Relaxed surfaces of Co2CrGa (Fm-3m)

Miller indices refer to the conventional cell with roughly a = 5.8 Å. A slab's termination, or an adsorbate's site, needn't be the most stable one. Unless it was free, the lattice is the bulk crystal's, which may come from another functional.

A (110) slab (10 Co, 5 Cr and 5 Ga atoms, net moment 9.7 μB), relaxed in RPBE:
20
Lattice="4.0807 0 0 0 5.771 0 0 0 22.4414" pbc="T T F"
Ga 0 2.885 6.946
Cr 0 0 7.157
Co 2.04 1.455 7.291
Co 2.04 4.316 7.291
Cr 2.04 2.885 9.086
Co 0 1.481 9.178
Co 0 4.29 9.178
Ga 2.04 0 9.268
Cr 0 0 11.221
Co 2.04 1.503 11.221
Ga 0 2.885 11.221
Co 2.04 4.268 11.221
Ga 2.04 0 13.173
Co 0 1.481 13.264
Co 0 4.29 13.264
Cr 2.04 2.885 13.356
Co 2.04 1.455 15.151
Co 2.04 4.316 15.151
Cr 0 0 15.285
Ga 0 2.885 15.495

A (110) slab with H added as an adsorbate (20 Co, 10 Cr, 10 Ga and 1 H atoms, net moment 19.3 μB), relaxed in RPBE with the first 24 atoms held:
41
Lattice="4.0807 5.771 0 -4.0807 5.771 0 0 0 22.4414" pbc="T T F"
Ga 0 2.885 5.696
Ga 0 8.656 5.696
Cr 0 0 5.907
Cr 0 5.771 5.907
Co -2.04 4.316 6.041
Co 2.04 4.316 6.041
Co -2.04 7.226 6.041
Co 2.04 7.226 6.041
Cr -2.04 2.885 7.836
Cr 2.04 2.885 7.836
Co 0 1.481 7.928
Co 0 4.29 7.928
Co 0 7.252 7.928
Co 0 10.061 7.928
Ga -2.04 5.771 8.018
Ga 2.04 5.771 8.018
Cr 0 0 9.971
Ga 0 2.885 9.971
Co -2.04 4.268 9.971
Co 2.04 4.268 9.971
Cr 0 5.771 9.971
Co -2.04 7.274 9.971
Co 2.04 7.274 9.971
Ga 0 8.656 9.971
Ga -2.042 5.771 11.905
Ga 2.037 5.771 11.924
Co 0.002 1.474 12.017
Co -0.011 4.293 12.014
Co -0.011 7.249 12.014
Co 0.002 10.068 12.017
Cr -2.04 2.886 12.106
Cr 2.04 2.885 12.106
Co 2.037 4.316 13.904
Co -2.048 4.35 13.905
Co -2.048 7.192 13.905
Co 2.037 7.226 13.904
Cr 0.023 5.771 14.05
Cr 4.05 5.771 14.059
Ga -0.006 2.889 14.215
Ga -0.006 8.653 14.215
H -2.393 5.772 14.904

A (110) slab with H added as an adsorbate (20 Co, 10 Cr, 10 Ga and 1 H atoms, net moment 19.4 μB), relaxed in RPBE with the first 24 atoms held:
41
Lattice="4.0807 5.771 0 -4.0807 5.771 0 0 0 22.4414" pbc="T T F"
Ga 0 2.885 5.696
Ga 0 8.656 5.696
Cr 0 0 5.907
Cr 0 5.771 5.907
Co -2.04 4.316 6.041
Co 2.04 4.316 6.041
Co -2.04 7.226 6.041
Co 2.04 7.226 6.041
Cr -2.04 2.885 7.836
Cr 2.04 2.885 7.836
Co 0 1.481 7.928
Co 0 4.29 7.928
Co 0 7.252 7.928
Co 0 10.061 7.928
Ga -2.04 5.771 8.018
Ga 2.04 5.771 8.018
Cr 0 0 9.971
Ga 0 2.885 9.971
Co -2.04 4.268 9.971
Co 2.04 4.268 9.971
Cr 0 5.771 9.971
Co -2.04 7.274 9.971
Co 2.04 7.274 9.971
Ga 0 8.656 9.971
Ga -2.04 5.771 11.906
Ga 2.04 5.771 11.929
Co 0.007 1.475 12.014
Co -0.007 4.296 12.014
Co -0.007 7.246 12.014
Co 0.007 10.067 12.014
Cr 2.04 2.892 12.098
Cr 2.04 8.65 12.098
Co -2.04 4.331 13.897
Co 2.04 4.313 13.903
Co -2.04 7.211 13.897
Co 2.04 7.229 13.903
Cr -0.001 0 14.073
Cr 0.001 5.771 14.073
Ga 0 2.885 14.214
Ga 0 8.656 14.214
H -2.04 5.771 14.902

A (110) slab (20 Co, 10 Cr and 10 Ga atoms, net moment 19.5 μB), relaxed in RPBE with the first 24 atoms held:
40
Lattice="4.0807 5.771 0 -4.0807 5.771 0 0 0 22.4414" pbc="T T F"
Ga 0 2.885 5.696
Ga 0 8.656 5.696
Cr 0 0 5.907
Cr 0 5.771 5.907
Co -2.04 4.316 6.041
Co 2.04 4.316 6.041
Co -2.04 7.226 6.041
Co 2.04 7.226 6.041
Cr -2.04 2.885 7.836
Cr 2.04 2.885 7.836
Co 0 1.481 7.928
Co 0 4.29 7.928
Co 0 7.252 7.928
Co 0 10.061 7.928
Ga -2.04 5.771 8.018
Ga 2.04 5.771 8.018
Cr 0 0 9.971
Ga 0 2.885 9.971
Co -2.04 4.268 9.971
Co 2.04 4.268 9.971
Cr 0 5.771 9.971
Co -2.04 7.274 9.971
Co 2.04 7.274 9.971
Ga 0 8.656 9.971
Ga -2.041 5.771 11.921
Ga 2.039 5.771 11.921
Co 0 1.479 12.013
Co -0.002 4.292 12.013
Co -0.002 7.25 12.013
Co 0 10.063 12.013
Cr 2.04 2.886 12.105
Cr 2.04 8.655 12.105
Co -2.043 4.322 13.899
Co 2.038 4.317 13.898
Co -2.043 7.22 13.899
Co 2.038 7.225 13.898
Cr -0.001 5.771 14.034
Cr 4.077 5.771 14.034
Ga -0.002 2.886 14.239
Ga -0.002 8.656 14.239
